Relaxed surfaces of In2TeS2 (I41md)

Miller indices refer to the conventional cell with roughly a = 7.6 Å, c = 11.1 Å. A slab's termination, or an adsorbate's site, needn't be the most stable one. Unless it was free, the lattice is the bulk crystal's, which may come from another functional.

A (101) slab (8 In, 8 S and 4 Te atoms), relaxed in r2SCAN with the first 7 atoms held:
20
Lattice="7.6272 0 0 -3.8136 6.7274 0 0 0 26.201" pbc="T T F"
S 3.814 1.114 11.088
S -1.834 4.437 11.148
S 1.834 4.437 11.148
In 0 3.701 12.748
Te 0 1.06 13.453
S 0 5.598 14.349
Te 3.814 3.343 15.024
Te 0 4.693 7.293
S 3.814 3.076 7.864
Te 0 2.01 8.022
In 2.248 2.547 9.631
In 5.379 2.547 9.631
In 0 5.629 9.922
In -1.743 4.822 16.037
In 1.743 4.822 16.037
In 0 1.27 16.23
S 0 3.497 17.345
S 1.845 0.097 17.428
S 5.783 0.097 17.428
In 3.814 5.801 19.233

A (110) slab (12 In, 12 S and 6 Te atoms), relaxed in r2SCAN with the first 14 atoms held:
30
Lattice="7.7332 0 0 -0.2104 7.7303 0 0 0 30.7626" pbc="T T F"
S 0.688 1.141 12.634
In 6.665 6.853 12.563
S 0.582 5.006 12.736
In 6.77 2.988 12.806
Te 4.368 7.038 14.033
S 6.506 3.147 15.33
In 0.749 4.746 15.26
S 2.64 3.147 15.432
In 4.615 4.746 15.503
Te 0.501 7.038 16.73
In 2.904 2.988 17.957
S 4.449 5.006 18.027
S 4.554 1.141 18.129
In 2.799 6.853 18.199
S 4.997 1.923 7.218
In 2.671 1.855 7.583
Te 0.497 3.141 8.48
S 2.524 7.513 9.132
In 4.947 1.017 9.568
S 6.422 6.984 10.018
In 0.797 0.929 10.144
Te 4.473 3.055 11.383
Te 0.606 3.055 19.379
In 4.664 0.929 20.618
S 2.555 6.984 20.745
In 1.08 1.017 21.195
S 6.39 7.513 21.631
Te 4.364 3.141 22.282
In 6.537 1.855 23.18
S 1.13 1.923 23.544

A (101) slab (16 In, 16 S and 8 Te atoms), relaxed in r2SCAN with the first 8 atoms held:
40
Lattice="7.7332 0 0 -0.2104 13.2706 0 0 0 26.9067" pbc="T T F"
In 6.981 4.81 12.748
In 3.009 11.445 12.748
Te 4.683 6.113 13.453
Te 0.712 12.748 13.453
S 0.898 3.875 14.349
S 4.66 10.51 14.349
Te 4.789 1.669 15.024
Te 0.817 8.305 15.024
Te 4.421 10.574 7.378
S 5.325 1.636 7.792
S 0.975 7.951 7.805
Te 2.072 11.952 7.906
Te 4.718 6.047 8.848
In 3.989 0.409 9.378
In 5.326 3.467 9.385
In 7.173 7.042 9.455
In 1.339 9.663 9.475
In 4.998 10.267 10.093
In 1.483 3.662 10.841
S 3.473 2.412 10.935
S 7.03 9.187 10.914
S 6.977 2.744 11.191
S 0.975 6.002 11.242
S 4.854 12.493 11.25
S 2.999 9.324 11.275
In 3.11 9.417 16.048
In 4.877 12.41 16.048
In 7.105 2.686 16.062
In 1.062 5.785 16.058
In 4.923 5.971 16.203
In 0.926 12.635 16.227
S 1.025 1.537 17.434
S 6.822 4.869 17.351
S 4.757 8.165 17.44
S 2.867 11.562 17.362
S 6.738 11.559 17.384
S 2.957 5.013 17.465
In 2.862 7.187 18.833
In 7.201 0.2 19.405
Te 1.005 8.19 20.244

A (211) slab (16 In, 16 S and 8 Te atoms), relaxed in r2SCAN with the first 13 atoms held:
40
Lattice="7.7332 0 0 -3.5509 12.7884 0 0 0 27.3496" pbc="T T F"
In 6.876 1.313 11.345
S 0.793 3.06 11.967
In -0.752 4.92 12.755
In -2.697 11.472 12.828
In 1.17 11.37 13.048
Te 4.789 8.774 13.194
S 6.612 0.104 13.567
S 2.745 0.061 13.659
S 0.898 6.522 13.69
Te 4.683 4.132 14.009
In -0.647 8.322 14.605
S 1.003 10.07 15.228
In -0.542 11.929 16.015
S 4.521 4.992 7.239
Te 0.728 2.931 7.791
S 4.902 8.921 8.473
In 5.905 3.595 8.64
In 4.431 6.592 9.03
In 1.308 4.568 9.85
In 3.506 10.111 9.941
Te 4.479 1.778 10.214
S -1.109 5.635 10.362
S -2.913 12.195 10.447
S 2.76 6.244 10.756
Te 0.984 9.737 10.898
In 0.983 5.761 16.095
In 4.863 5.668 16.249
Te 0.852 2.866 16.356
S -0.97 7.177 16.855
S 4.681 0.656 17.053
S 2.869 6.889 17.153
In 3.363 2.733 17.587
Te -2.589 11.361 17.824
S 5.101 4.242 18.332
In 0.326 1.303 18.843
In 4.3 0.195 19.531
In 3.354 5.875 19.729
Te -0.724 10.625 19.714
S 2.502 2.001 19.896
S 6.397 0.864 20.552

A (103) slab (16 In, 16 S and 8 Te atoms), relaxed in r2SCAN with the first 14 atoms held:
40
Lattice="7.6272 0 0 -3.8136 12.7125 0 0 0 28.1371" pbc="T T F"
In 3.814 4.478 12.018
In -2.078 10.679 12.093
In 2.078 10.679 12.093
S 3.814 8.898 12.623
In 3.814 0.736 13.831
Te 0 3.041 13.82
S 3.814 5.335 14.348
S -1.834 11.757 14.317
S 1.834 11.757 14.317
Te 0 7.681 14.652
In 0 10.326 15.343
In 2.078 3.815 15.418
In 5.549 3.815 15.418
S 3.814 2.033 15.948
Te 3.814 5.47 7.162
S 0 6.652 7.763
Te 3.814 8.139 7.892
In 0 0.331 8.514
In 1.532 5.071 8.777
In 6.095 5.071 8.777
S 0 3.124 9.067
In 3.814 7.517 10.589
Te 0 9.806 10.557
S 1.956 5.886 11.111
S 5.671 5.886 11.111
S 3.814 12.196 11.091
Te 3.814 1.832 11.337
In 0 6.67 17.194
Te 3.814 9.113 17.323
S 1.807 4.863 17.691
S 5.82 4.863 17.691
S 0 11.159 17.654
Te 0 0.59 17.838
In 0 3.232 18.183
In -1.685 9.755 18.942
In 1.685 9.755 18.942
S 0 7.869 19.356
In 3.814 11.941 20.305
S -1.779 10.976 21.05
S 1.779 10.976 21.05

A (110) slab (24 In, 24 S and 12 Te atoms), relaxed in r2SCAN with the first 28 atoms held:
60
Lattice="7.7332 0 0 0.4209 15.4607 0 0 0 30.7626" pbc="T T F"
In 6.879 0.881 12.563
S 1.332 7.012 12.634
In 7.09 8.611 12.563
S 1.543 14.742 12.634
S 5.199 7.012 12.736
S 5.409 14.742 12.736
In 3.013 0.881 12.806
In 3.223 8.611 12.806
Te 7.127 3.173 14.033
Te 7.337 10.903 14.033
S 3.179 1.141 15.33
In 4.935 6.853 15.26
S 3.389 8.871 15.33
In 5.145 14.583 15.26
S 3.284 5.006 15.432
S 3.495 12.736 15.432
In 4.829 2.988 15.503
In 5.04 10.718 15.503
Te 7.232 7.038 16.73
Te 7.443 14.768 16.73
S 5.093 3.147 18.027
In 3.118 4.746 17.957
S 5.304 10.877 18.027
In 3.328 12.477 17.957
S 1.227 3.147 18.129
S 1.437 10.877 18.129
In 6.985 4.746 18.199
In 7.195 12.477 18.199
S 5.305 10.743 7.177
S 1.686 10.857 7.421
In 3.69 12.288 8.009
In 7.218 11.155 8.609
Te 3.4 6.945 8.819
Te 3.446 14.841 8.751
In 2.443 9.435 9.356
S 7.095 4.943 9.614
S 6.992 1.151 10.045
S 7.593 8.956 10.027
In 1.034 6.591 10.116
In 1.11 14.444 10.122
S 6.972 12.933 10.176
In 0.677 3.119 10.361
Te 3.211 3.172 11.305
Te 3.455 10.974 11.421
Te 3.353 7.109 19.337
Te 3.524 14.769 19.457
In 0.991 14.717 20.402
In 0.928 2.728 20.649
S 6.868 9.07 20.588
In 1.005 10.582 20.639
S 7.487 5.091 20.736
S 7.308 12.75 20.718
S 6.988 1.082 21.149
In 2.336 5.575 21.403
Te 3.299 3.086 21.933
Te 3.337 10.98 22.02
In 7.112 7.293 22.155
In 3.583 8.427 22.76
S 1.58 6.991 23.342
S 5.198 6.879 23.587
